Relaxed crystal structures

TlInS (P31m), relaxed in vdW-DF3-opt2:
{"group": "P31m", "cell": {"a": 6.899, "c": 6.017}, "sites": [["Tl", "3c", 0.3585, 0, 0], ["In", "3c", 0.7022, 0, 0.4263], ["S", "1a", 0, 0, 0.7469], ["S", "2b", "1/3", "2/3", 0.6298]]}

TiSeS (P3m1), relaxed in vdW-DF3-opt2:
{"group": "P3m1", "cell": {"a": 3.445, "c": 5.842}, "sites": [["Ti", "1a", 0, 0, 0], ["Se", "1b", "1/3", "2/3", 0.2773], ["S", "1c", "2/3", "1/3", 0.7689]]}

TiSCl (Pmmn), relaxed in vdW-DF3-opt2:
{"group": "Pmmn", "origin": 2, "cell": {"a": 3.392, "b": 4.795, "c": 7.087}, "sites": [["Ti", "2a", 0.25, 0.25, 0.1096], ["S", "2b", 0.25, 0.75, 0.1363], ["Cl", "2b", 0.25, 0.75, 0.6431]]}

MoSeS (P3m1), relaxed in vdW-DF3-opt2:
{"group": "P3m1", "cell": {"a": 3.22, "c": 6.273}, "sites": [["Mo", "1a", 0, 0, 0], ["Se", "1b", "1/3", "2/3", 0.2825], ["S", "1c", "2/3", "1/3", 0.7544]]}

MoSeS (P3m1), relaxed in vdW-DF3-opt2:
{"group": "P3m1", "cell": {"a": 3.223, "c": 50.533}, "sites": [["Mo", "1a", 0, 0, 0], ["Se", "1b", "1/3", "2/3", 0.9655], ["Se", "1c", "2/3", "1/3", 0.0345], ["Mo", "1c", "2/3", "1/3", 0.1253], ["S", "1a", 0, 0, 0.0946], ["S", "1a", 0, 0, 0.156], ["Mo", "1a", 0, 0, 0.2503], ["Se", "1c", "2/3", "1/3", 0.2166], ["Se", "1c", "2/3", "1/3", 0.284], ["Mo", "1c", "2/3", "1/3", 0.3754], ["S", "1a", 0, 0, 0.3447], ["S", "1a", 0, 0, 0.4061], ["Mo", "1a", 0, 0, 0.5004], ["Se", "1c", "2/3", "1/3", 0.4667], ["Se", "1c", "2/3", "1/3", 0.5341], ["Mo", "1c", "2/3", "1/3", 0.6255], ["S", "1a", 0, 0, 0.5948], ["S", "1a", 0, 0, 0.6562], ["Mo", "1a", 0, 0, 0.7505], ["Se", "1c", "2/3", "1/3", 0.7168], ["Se", "1c", "2/3", "1/3", 0.7842], ["Mo", "1b", "1/3", "2/3", 0.8747], ["S", "1a", 0, 0, 0.8441], ["S", "1a", 0, 0, 0.9054]]}

MoSeS (P3m1), relaxed in r2SCAN+rVV10:
{"group": "P3m1", "cell": {"a": 3.234, "c": 51.087}, "sites": [["Mo", "1a", 0, 0, 0], ["Se", "1b", "1/3", "2/3", 0.9663], ["Se", "1c", "2/3", "1/3", 0.0337], ["Mo", "1c", "2/3", "1/3", 0.1251], ["S", "1a", 0, 0, 0.095], ["S", "1a", 0, 0, 0.1551], ["Mo", "1a", 0, 0, 0.2499], ["Se", "1c", "2/3", "1/3", 0.217], ["Se", "1c", "2/3", "1/3", 0.2829], ["Mo", "1c", "2/3", "1/3", 0.3748], ["S", "1a", 0, 0, 0.3448], ["S", "1a", 0, 0, 0.4049], ["Mo", "1a", 0, 0, 0.5001], ["Se", "1c", "2/3", "1/3", 0.4671], ["Se", "1c", "2/3", "1/3", 0.533], ["Mo", "1c", "2/3", "1/3", 0.6255], ["S", "1a", 0, 0, 0.5954], ["S", "1a", 0, 0, 0.6556], ["Mo", "1a", 0, 0, 0.7506], ["Se", "1c", "2/3", "1/3", 0.7177], ["Se", "1c", "2/3", "1/3", 0.7836], ["Mo", "1b", "1/3", "2/3", 0.875], ["S", "1a", 0, 0, 0.8449], ["S", "1a", 0, 0, 0.9051]]}
